Relaxed structures from a DFT study of O on P's site at the coherent twin boundary on (111) in InP (F-43m); a rotation twin

They can include metastable forms, forms that only their symmetry keeps from distorting, and reference structures, such as a clean host or a free molecule. Many lattices were held, and may come from another functional. Learned potentials proposed many of the starting structures, and made any amorphous part.

A periodic cell with the fault and a point defect at one site (120 In, 1 O and 119 P atoms, charge +1), relaxed in r2SCAN:
240
Lattice="12.6145 -7.283 0 0 14.566 0 0 0 34.3467" pbc="T T T"
In 8.41 0 -0.001
In 4.206 7.283 -0.001
P 6.309 -3.642 2.573
P 10.513 -3.641 2.572
P 0 0 2.571
P 4.205 0 2.572
P 8.41 0.001 2.58
P 2.102 3.642 2.571
P 6.306 3.641 2.572
P 10.512 3.643 2.571
P 0 7.285 2.573
P 4.205 7.284 2.58
P 8.41 7.283 2.572
P 2.103 10.925 2.572
In 8.412 -4.856 3.43
In 2.103 -1.213 3.428
In 6.305 -1.215 3.431
In 10.515 -1.215 3.431
In 0 2.428 3.428
In 4.203 2.427 3.429
In 8.41 2.432 3.431
In 2.1 6.068 3.431
In 6.31 6.068 3.431
In 10.512 6.07 3.428
In 0 9.714 3.429
In 4.206 9.715 3.431
P 8.413 -4.857 6.01
P 2.1 -1.212 6.009
P 6.3 -1.216 6.013
P 10.518 -1.218 6.013
P 0 2.426 6.009
P 4.201 2.426 6.009
P 8.411 2.437 6.013
P 2.096 6.065 6.013
P 6.315 6.067 6.013
P 10.514 6.071 6.009
P 0 9.715 6.009
P 4.203 9.719 6.013
In 10.516 -6.071 6.871
In 4.194 -2.421 6.888
In 8.408 -2.426 6.861
In 2.099 1.212 6.871
In 6.309 1.216 6.861
In 10.512 1.213 6.861
In 0 4.844 6.888
In 4.207 4.857 6.86
In 8.42 4.863 6.888
In 2.102 8.496 6.861
In 6.306 8.499 6.861
In 0 12.143 6.871
P 8.404 -2.426 9.448
P 6.311 1.218 9.448
P 10.513 1.209 9.447
P 4.21 4.857 9.447
P 2.101 8.492 9.448
P 6.303 8.501 9.448
P 10.512 -6.069 9.465
P 4.179 -2.412 9.486
P 2.102 1.214 9.465
P 0 4.826 9.485
P 8.435 4.871 9.485
P 0 12.139 9.465
In 8.403 -4.852 10.299
In 6.304 -1.209 10.299
In 10.51 -1.218 10.298
In 4.21 2.431 10.298
In 8.414 2.428 10.299
In 2.104 6.065 10.298
In 6.31 6.073 10.299
In 0 9.704 10.298
In 4.199 9.711 10.299
In 2.071 -1.196 10.351
In 0 2.392 10.351
In 10.543 6.087 10.351
P 8.409 -4.855 12.876
P 6.308 -1.213 12.879
P 10.51 -1.213 12.879
P 4.205 2.427 12.876
P 8.41 2.426 12.879
P 2.104 6.069 12.879
P 6.306 6.07 12.879
P 0 9.71 12.876
P 4.205 9.709 12.879
P 2.064 -1.192 12.964
P 0 2.384 12.964
P 10.55 6.091 12.964
In 6.307 -3.642 13.727
In 10.507 -3.636 13.727
In 4.212 0.001 13.727
In 8.409 0 13.739
In 2.107 3.647 13.727
In 6.307 3.641 13.726
In 10.509 3.634 13.727
In 0 7.283 13.727
In 4.204 7.283 13.739
In 8.402 7.284 13.727
In 2.105 10.917 13.727
In 0 0 13.957
P 6.323 -3.651 16.303
P 10.566 -3.707 16.299
O 0 0 16.312
P 4.121 -0.014 16.3
P 8.41 0 16.316
P 2.049 3.575 16.299
P 6.292 3.632 16.303
P 10.542 3.721 16.3
P 0 7.301 16.303
P 4.205 7.282 16.316
P 8.494 7.269 16.3
P 2.073 11.004 16.3
In 10.685 -6.169 17.093
In 1.929 1.113 17.093
In 0 12.338 17.093
In 8.442 -2.458 17.165
In 4.221 -2.437 17.168
In 6.264 1.201 17.165
In 10.523 1.258 17.165
In 4.172 4.824 17.165
In 8.394 4.846 17.168
In 0 4.874 17.168
In 2.092 8.54 17.165
In 6.35 8.483 17.165
P 10.569 -6.102 19.669
P 4.21 -2.431 19.736
P 8.425 -2.432 19.731
P 2.046 1.181 19.669
P 6.297 1.202 19.731
P 10.508 1.229 19.731
P 0 4.86 19.736
P 4.19 4.851 19.731
P 8.405 4.852 19.736
P 2.107 8.512 19.731
P 6.319 8.485 19.731
P 0 12.204 19.669
In 8.44 -4.873 20.546
In 4.175 2.41 20.546
In 0 9.745 20.546
In 2.109 -1.218 20.604
In 6.314 -1.225 20.598
In 10.518 -1.203 20.598
In 0 2.435 20.604
In 8.397 2.427 20.598
In 2.097 6.08 20.598
In 6.301 6.058 20.598
In 10.506 6.065 20.604
In 4.218 9.71 20.598
P 8.43 -4.867 23.127
P 4.185 2.416 23.127
P 0 9.733 23.127
P 2.102 -1.214 23.166
P 6.312 -1.219 23.165
P 10.514 -1.208 23.165
P 0 2.427 23.166
P 8.403 2.426 23.165
P 2.101 6.075 23.165
P 6.303 6.064 23.165
P 10.512 6.069 23.166
P 4.211 9.709 23.165
In 6.324 -3.652 24.017
In 10.512 -3.639 24.029
In 0 -0.001 24.035
In 4.208 -0.002 24.029
In 8.41 0 24.036
In 2.103 3.644 24.029
In 6.29 3.631 24.017
In 10.509 3.639 24.029
In 0 7.302 24.016
In 4.205 7.283 24.036
In 8.407 7.281 24.029
In 2.105 10.922 24.029
P 6.314 -3.646 26.598
P 10.512 -3.641 26.607
P 0 0 26.611
P 4.206 0 26.607
P 8.41 0 26.612
P 2.103 3.642 26.607
P 6.301 3.638 26.598
P 10.512 3.641 26.607
P 0 7.29 26.598
P 4.205 7.283 26.612
P 8.409 7.283 26.607
P 2.103 10.923 26.607
In 8.412 -4.856 27.473
In 2.104 -1.215 27.47
In 6.308 -1.218 27.467
In 10.515 -1.211 27.467
In 0.001 2.429 27.47
In 4.203 2.427 27.473
In 8.406 2.429 27.467
In 2.1 6.072 27.467
In 6.307 6.065 27.467
In 10.511 6.068 27.47
In 0 9.712 27.473
In 4.209 9.712 27.467
P 8.41 -4.856 30.046
P 2.104 -1.214 30.043
P 6.307 -1.215 30.041
P 10.514 -1.213 30.041
P 0 2.428 30.043
P 4.205 2.428 30.046
P 8.409 2.429 30.041
P 2.101 6.069 30.041
P 6.308 6.068 30.041
P 10.512 6.069 30.043
P 0 9.71 30.046
P 4.206 9.711 30.041
In 10.513 -6.07 30.905
In 4.206 -2.428 30.906
In 8.411 -2.426 30.904
In 2.102 1.213 30.905
In 6.308 1.212 30.904
In 10.511 1.214 30.904
In 0 4.856 30.906
In 4.204 4.857 30.904
In 8.409 4.855 30.906
In 2.105 8.497 30.904
In 6.307 8.495 30.904
In 0 12.139 30.905
P 10.513 -6.069 33.481
P 4.206 -2.428 33.482
P 8.41 -2.426 33.482
P 2.103 1.214 33.481
P 6.309 1.213 33.481
P 10.511 1.214 33.481
P 0 4.856 33.482
P 4.205 4.857 33.481
P 8.409 4.855 33.482
P 2.104 8.496 33.481
P 6.307 8.496 33.481
P 0.001 12.138 33.481
In 6.309 -3.642 34.34
In 10.513 -3.641 34.34
In 0.001 0 34.339
In 4.206 0 34.34
In 2.103 3.642 34.339
In 6.307 3.641 34.34
In 10.512 3.642 34.339
In 0 7.284 34.34
In 8.41 7.283 34.34
In 2.103 10.924 34.34
